Relaxed structures: Po3Bi2

Sheets with different numbers of (0001) layers were taken from layered Po3Bi2, stacked as in the bulk. Each sheet stands free in vacuum, and its atoms and in-plane lattice relaxed.

Po3Bi2 (R-3m), relaxed in r2SCAN+D4 (VASP):
{"group": "R-3m", "cell": {"a": 4.508, "c": 31.506}, "sites": [["Bi", "6c", 0, 0, 0.3992], ["Po", "3a", 0, 0, 0], ["Po", "6c", 0, 0, 0.2108]]}

A sheet of Po3Bi2 (R-3m), 1 layer, relaxed in r2SCAN+D3(BJ) (VASP):
5
Lattice="4.4592 0 0 -2.2296 3.8618 0 0 0 20.7579" pbc="T T F"
Po 0 2.575 6.487
Bi 2.23 1.287 8.28
Po 0 0 10.379
Bi 0 2.575 12.478
Po 2.23 1.287 14.271

A sheet of Po3Bi2 (R-3m), 1 layer, relaxed in rev-vdW-DF2 (VASP):
5
Lattice="4.4734 0 0 -2.2367 3.8741 0 0 0 20.7579" pbc="T T F"
Po 0 2.583 6.467
Bi 2.237 1.291 8.275
Po 0 0 10.379
Bi 0 2.583 12.483
Po 2.237 1.291 14.291

A sheet of Po3Bi2 (R-3m), 2 layers, relaxed in r2SCAN+D3(BJ) (VASP):
10
Lattice="4.4752 0 0 -2.2376 3.8757 0 0 0 31.1288" pbc="T T F"
Po 0 2.584 6.407
Bi 2.238 1.292 8.188
Po 0 0 10.285
Bi 0 2.584 12.367
Po 2.238 1.292 14.169
Po 0 0 16.959
Bi 0 2.584 18.762
Po 2.238 1.292 20.844
Bi 0 0 22.941
Po 0 2.584 24.721

A sheet of Po3Bi2 (R-3m), 2 layers, relaxed in rev-vdW-DF2 (VASP):
10
Lattice="4.5 0 0 -2.25 3.8971 0 0 0 31.1288" pbc="T T F"
Po 0 2.598 6.444
Bi 2.25 1.299 8.235
Po 0 0 10.331
Bi 0 2.598 12.414
Po 2.25 1.299 14.238
Po 0 0 16.891
Bi 0 2.598 18.715
Po 2.25 1.299 20.798
Bi 0 0 22.894
Po 0 2.598 24.684

A sheet of Po3Bi2 (R-3m), 3 layers, relaxed in r2SCAN+D3(BJ) (VASP):
15
Lattice="4.4845 0 0 -2.2422 3.8837 0 0 0 41.4996" pbc="T T F"
Po 0 2.589 6.372
Bi 2.242 1.295 8.147
Po 0 0 10.24
Bi 0 2.589 12.315
Po 2.242 1.295 14.114
Po 0 0 16.878
Bi 0 2.589 18.669
Po 2.242 1.295 20.75
Bi 0 0 22.831
Po 0 2.589 24.621
Po 2.242 1.295 27.386
Bi 0 0 29.184
Po 0 2.589 31.26
Bi 2.242 1.295 33.352
Po 0 0 35.128

A sheet of Po3Bi2 (R-3m), 3 layers, relaxed in rev-vdW-DF2 (VASP):
15
Lattice="4.5095 0 0 -2.2547 3.9053 0 0 0 41.4996" pbc="T T F"
Po 0 2.604 6.437
Bi 2.255 1.302 8.222
Po 0 0 10.314
Bi 0 2.604 12.393
Po 2.255 1.302 14.215
Po 0 0 16.849
Bi 0 2.604 18.662
Po 2.255 1.302 20.75
Bi 0 0 22.838
Po 0 2.604 24.651
Po 2.255 1.302 27.284
Bi 0 0 29.107
Po 0 2.604 31.185
Bi 2.255 1.302 33.277
Po 0 0 35.063

A sheet of Po3Bi2 (R-3m), 3 layers, relaxed in r2SCAN+D4 (VASP):
15
Lattice="4.4917 0 0 -2.2459 3.8899 0 0 0 41.4996" pbc="T T F"
Po 0 2.593 6.333
Bi 2.246 1.297 8.108
Po 0 0 10.199
Bi 0 2.593 12.274
Po 2.246 1.297 14.074
Po 0 0 16.873
Bi 0 2.593 18.667
Po 2.246 1.297 20.75
Bi 0 0 22.833
Po 0 2.593 24.627
Po 2.246 1.297 27.426
Bi 0 0 29.226
Po 0 2.593 31.3
Bi 2.246 1.297 33.392
Po 0 0 35.166
